Relaxed structures: F-43m BeS(110) on I4/mmm Bi2O2Se(101)

6 cells of BeS(110) on 4 of Bi2O2Se(101), with [1-10] along [1-1-1]; the film is strained by +4.3% and −4.8% in the plane and −0.1% along its normal. The learned potential PET-MAD placed the film on the substrate, for up to three pairs of terminations. DFT then relaxed up to 6 Å on each side of the interface, with the rest of the substrate held and the rest of the film rigid, and the same atoms of each slab alone.

The interface (66 Be, 48 Bi, 48 O, 66 S and 24 Se atoms), relaxed in r2SCAN+rVV10:
252
Lattice="1.9422 6.4131 0 -13.5957 6.4131 0 0 0 53.76" pbc="T T F"
Bi -0.015 1.358 6.558
Bi -9.727 7.771 6.558
Bi -5.842 7.771 6.558
Bi -1.958 7.771 6.558
O -1.944 2.593 6.734
O -11.655 9.007 6.734
O -7.77 9.007 6.734
O -3.886 9.007 6.734
Se -11.648 5.836 7.658
Se -7.763 5.836 7.658
Se -3.879 5.837 7.658
Se 0.006 5.836 7.658
O -3.885 2.232 8.537
O -0.001 2.232 8.537
O -9.712 8.645 8.537
O -5.827 8.645 8.537
Bi -5.829 3.426 8.746
Bi -1.945 3.426 8.746
Bi -11.656 9.839 8.746
Bi -7.772 9.839 8.746
Bi -0.001 0.46 10.132
Bi -9.712 6.873 10.132
Bi -5.828 6.873 10.132
Bi -1.943 6.873 10.132
O -1.942 1.754 10.417
O -11.653 8.167 10.417
O -7.769 8.167 10.417
O -3.884 8.167 10.417
Se -7.769 4.706 11.338
Se -3.884 4.706 11.338
Se 0 4.706 11.338
Se -9.711 11.119 11.338
O 0 1.205 12.263
O -9.711 7.618 12.263
O -5.827 7.618 12.263
O -1.942 7.618 12.263
Bi -1.942 2.407 12.645
Bi -11.653 8.82 12.645
Bi -7.769 8.82 12.645
Bi -3.884 8.82 12.645
Bi -9.711 5.828 13.732
Bi -5.827 5.828 13.732
Bi -1.942 5.828 13.732
Bi -11.653 12.241 13.732
O -11.653 7.03 14.114
O -7.769 7.03 14.114
O -3.884 7.03 14.114
O 0 7.03 14.114
Se -3.884 3.529 15.04
Se 0 3.529 15.04
Se -9.711 9.942 15.04
Se -5.827 9.942 15.04
O 0 0.029 15.965
O -9.711 6.442 15.965
O -5.827 6.442 15.965
O -1.942 6.442 15.965
Bi -1.942 1.231 16.347
Bi -11.653 7.644 16.347
Bi -7.769 7.644 16.347
Bi -3.884 7.644 16.347
Bi -9.711 4.652 17.434
Bi -5.827 4.652 17.434
Bi -1.942 4.652 17.434
Bi -11.653 11.065 17.434
O -11.653 5.854 17.817
O -7.769 5.854 17.817
O -3.884 5.854 17.817
O 0 5.853 17.817
Se -3.884 2.353 18.742
Se 0 2.353 18.742
Se -9.711 8.766 18.742
Se -5.827 8.766 18.742
O -9.711 5.265 19.668
O -5.827 5.265 19.668
O -1.942 5.265 19.668
O -11.653 11.678 19.668
Bi -11.653 6.467 20.049
Bi -7.769 6.467 20.049
Bi -3.884 6.467 20.049
Bi 0 6.467 20.049
Bi -5.827 3.475 21.137
Bi -1.942 3.475 21.137
Bi -11.653 9.888 21.137
Bi -7.769 9.888 21.137
O -7.769 4.677 21.518
O -3.884 4.677 21.518
O 0 4.677 21.518
O -9.711 11.09 21.518
Se -1.854 7.534 22.408
Se -5.807 7.566 22.366
Se 0.082 1.23 22.516
Se -9.761 7.612 22.488
O -5.828 4.127 23.344
O -11.612 10.454 23.339
O -1.898 4.125 23.397
O -7.801 10.502 23.386
Bi -3.961 5.419 23.642
Bi -7.811 5.368 23.699
Bi -0.111 5.414 23.696
Bi -9.68 11.677 23.73
Bi -11.705 8.719 24.649
Bi -3.896 8.855 24.995
Bi -1.931 2.461 25.089
O -3.888 3.646 25.16
Bi -7.84 8.769 25.225
O -5.802 10.043 25.238
O 0.141 3.562 25.351
O -9.844 9.945 25.441
Se -5.808 6.46 26.035
Se -9.568 6.424 26.115
Se -1.844 6.495 26.091
Se -13.534 6.387 26.21
O -5.77 3.23 26.991
O -2.021 3.329 27.034
Bi -7.78 4.472 27.244
Bi -3.954 4.521 27.169
O -7.645 9.613 27.163
Bi -0.077 4.6 27.312
Bi -9.775 10.989 27.419
O -11.513 10.125 28.372
Be -12.024 10.367 29.809
S -4.045 7.027 29.934
S -8.903 8.11 29.915
S -0.212 2.777 29.971
S -5.011 3.831 30.049
S -9.836 4.909 30.011
S 0.784 5.943 29.996
Be 0.248 0.906 30.343
Be -2.586 8.337 30.425
Be -7.467 9.411 30.408
Be -3.582 5.189 30.529
Be -8.427 6.283 30.463
Be -1.31 2.962 31.693
Be -0.329 6.151 31.706
S -11.796 7.023 31.702
Be -5.202 7.239 31.695
Be -10.084 8.33 31.667
S -10.814 10.223 31.669
Be -9.157 11.506 31.723
S -3.032 1.658 31.764
Be -6.212 4.031 31.757
S -2.052 4.875 31.789
S -6.911 5.953 31.767
S -5.952 9.144 31.75
S -8.887 8.083 33.447
Be -12.003 10.437 33.412
S -0.131 2.74 33.456
S -4.994 3.802 33.473
S -9.853 4.878 33.455
Be -3.28 5.097 33.492
S 0.846 5.94 33.462
Be -8.152 6.173 33.493
S -4.023 7.013 33.456
Be -12.991 7.238 33.457
Be -2.303 8.297 33.476
Be -7.185 9.369 33.485
S -3.043 1.668 35.175
Be -1.338 2.957 35.175
Be -6.194 4.026 35.175
S -2.071 4.874 35.175
S -6.927 5.943 35.175
Be -0.367 6.163 35.175
S -11.783 7.012 35.175
Be -5.223 7.232 35.175
Be -10.078 8.301 35.175
S -5.956 9.15 35.175
S -10.812 10.219 35.175
Be -9.107 11.508 35.175
S -0.129 2.737 36.893
S -4.985 3.805 36.893
S -9.84 4.874 36.893
Be -3.28 5.095 36.893
S 0.842 5.943 36.893
Be -8.136 6.163 36.893
S -4.014 7.012 36.893
Be -12.992 7.232 36.893
S -8.869 8.081 36.893
Be -2.309 8.301 36.893
Be -7.165 9.37 36.893
Be -12.021 10.439 36.893
S -3.043 1.668 38.612
Be -1.338 2.957 38.611
Be -6.194 4.026 38.611
S -2.071 4.874 38.612
S -6.927 5.943 38.612
Be -0.367 6.163 38.611
S -11.783 7.012 38.612
Be -5.223 7.232 38.611
Be -10.078 8.301 38.611
S -5.956 9.15 38.612
S -10.812 10.219 38.612
Be -9.107 11.508 38.611
S -0.129 2.737 40.33
S -4.985 3.805 40.33
S -9.84 4.874 40.33
Be -3.28 5.095 40.33
S 0.842 5.943 40.33
Be -8.136 6.163 40.33
S -4.014 7.012 40.33
Be -12.992 7.232 40.33
S -8.869 8.081 40.33
Be -2.309 8.301 40.33
Be -7.165 9.37 40.33
Be -12.021 10.439 40.33
S -3.043 1.668 42.048
Be -1.338 2.957 42.048
Be -6.194 4.026 42.048
S -2.071 4.874 42.048
S -6.927 5.943 42.048
Be -0.367 6.163 42.048
S -11.783 7.012 42.048
Be -5.223 7.232 42.048
Be -10.078 8.301 42.048
S -5.956 9.15 42.048
S -10.812 10.219 42.048
Be -9.107 11.508 42.048
Be -3.286 5.095 43.736
Be -8.142 6.163 43.736
Be -12.998 7.232 43.736
Be -2.315 8.301 43.736
Be -7.171 9.37 43.736
Be -12.026 10.439 43.736
S -0.139 2.738 43.767
S -4.995 3.807 43.767
S -9.85 4.876 43.767
S 0.832 5.944 43.767
S -4.024 7.013 43.767
S -8.879 8.082 43.767
S -3.044 1.667 45.463
Be -1.337 2.961 45.518
Be -6.192 4.03 45.518
S -2.073 4.874 45.463
S -6.929 5.943 45.463
Be -0.366 6.168 45.518
S -11.784 7.012 45.463
Be -5.221 7.237 45.518
Be -10.077 8.306 45.518
S -5.957 9.149 45.463
S -10.813 10.218 45.463
Be -9.106 11.512 45.518
Be 0.262 0.895 46.763
Be 1.234 4.101 46.763
Be -3.622 5.17 46.763
Be -8.478 6.239 46.763
Be -2.651 8.377 46.763
Be -7.507 9.446 46.763
S -0.187 2.763 47.266
S -5.043 3.832 47.266
S -9.899 4.901 47.266
S 0.784 5.97 47.266
S -4.072 7.039 47.266
S -8.928 8.107 47.266

The strained slab of F-43m BeS(110) alone (66 Be and 66 S atoms), relaxed in r2SCAN+rVV10:
132
Lattice="1.9422 6.4131 0 -13.5957 6.4131 0 0 0 30.72" pbc="T T F"
S -0.157 2.781 6.696
S -5.013 3.85 6.696
S -9.868 4.919 6.695
S 0.814 5.988 6.696
S -4.042 7.057 6.696
S -8.897 8.126 6.695
Be -3.582 5.185 7.176
Be -8.437 6.254 7.176
Be -13.293 7.323 7.176
Be -2.61 8.392 7.176
Be -7.466 9.461 7.176
Be -12.322 10.53 7.176
Be -1.316 2.981 8.434
Be -6.172 4.05 8.434
Be -0.345 6.188 8.434
Be -5.201 7.257 8.434
Be -10.056 8.325 8.434
Be -9.085 11.532 8.434
S -3.024 1.687 8.499
S -2.053 4.894 8.499
S -6.908 5.963 8.498
S -11.764 7.031 8.498
S -5.937 9.169 8.498
S -10.793 10.238 8.498
S -0.123 2.755 10.203
S -4.979 3.824 10.203
S -9.835 4.893 10.203
Be -3.267 5.113 10.227
S 0.848 5.962 10.203
Be -8.123 6.182 10.227
S -4.008 7.03 10.203
Be -12.978 7.251 10.227
S -8.863 8.099 10.203
Be -2.296 8.32 10.227
Be -7.151 9.389 10.227
Be -12.007 10.458 10.227
S -3.025 1.686 11.924
Be -1.32 2.975 11.923
Be -6.176 4.044 11.923
S -2.054 4.893 11.924
S -6.909 5.962 11.924
Be -0.349 6.182 11.923
S -11.765 7.031 11.924
Be -5.205 7.251 11.923
Be -10.06 8.32 11.923
S -5.938 9.168 11.924
S -10.794 10.237 11.924
Be -9.089 11.526 11.923
S -0.111 2.755 13.642
S -4.967 3.824 13.642
S -9.823 4.893 13.642
Be -3.263 5.113 13.642
S 0.86 5.962 13.642
Be -8.118 6.182 13.642
S -3.996 7.031 13.642
Be -12.974 7.251 13.642
S -8.851 8.1 13.642
Be -2.292 8.32 13.642
Be -7.147 9.389 13.642
Be -12.003 10.457 13.642
S -3.025 1.686 15.36
Be -1.32 2.975 15.36
Be -6.176 4.044 15.36
S -2.054 4.893 15.36
S -6.909 5.962 15.36
Be -0.349 6.182 15.36
S -11.765 7.031 15.36
Be -5.205 7.251 15.36
Be -10.06 8.32 15.36
S -5.938 9.168 15.36
S -10.794 10.237 15.36
Be -9.089 11.526 15.36
S -0.111 2.755 17.078
S -4.967 3.824 17.078
S -9.823 4.893 17.078
Be -3.263 5.113 17.078
S 0.86 5.962 17.078
Be -8.118 6.182 17.078
S -3.996 7.031 17.078
Be -12.974 7.251 17.078
S -8.851 8.1 17.078
Be -2.292 8.32 17.078
Be -7.147 9.389 17.078
Be -12.003 10.457 17.078
S -3.025 1.686 18.796
Be -1.32 2.975 18.796
Be -6.176 4.044 18.796
S -2.054 4.893 18.796
S -6.909 5.962 18.796
Be -0.349 6.182 18.796
S -11.765 7.031 18.796
Be -5.205 7.251 18.796
Be -10.06 8.32 18.796
S -5.938 9.168 18.796
S -10.794 10.237 18.796
Be -9.089 11.526 18.796
S -0.121 2.756 20.515
S -4.977 3.825 20.515
S -9.832 4.894 20.515
Be -3.268 5.113 20.485
S 0.85 5.963 20.515
Be -8.124 6.182 20.485
S -4.006 7.032 20.515
Be -12.98 7.251 20.485
S -8.861 8.101 20.515
Be -2.297 8.32 20.485
Be -7.153 9.388 20.485
Be -12.008 10.457 20.485
S -3.026 1.686 22.212
S -2.055 4.893 22.212
S -6.911 5.961 22.212
S -11.766 7.03 22.212
S -5.94 9.168 22.212
S -10.795 10.237 22.212
Be -1.319 2.98 22.266
Be -6.174 4.049 22.266
Be -0.348 6.186 22.266
Be -5.203 7.255 22.266
Be -10.059 8.324 22.266
Be -9.088 11.531 22.266
Be -3.604 5.189 23.512
Be -8.46 6.258 23.512
Be -13.315 7.327 23.512
Be -2.633 8.395 23.512
Be -7.489 9.464 23.512
Be -12.344 10.533 23.512
S -0.17 2.782 24.014
S -5.025 3.851 24.014
S -9.881 4.919 24.014
S 0.801 5.988 24.014
S -4.054 7.057 24.014
S -8.91 8.126 24.014
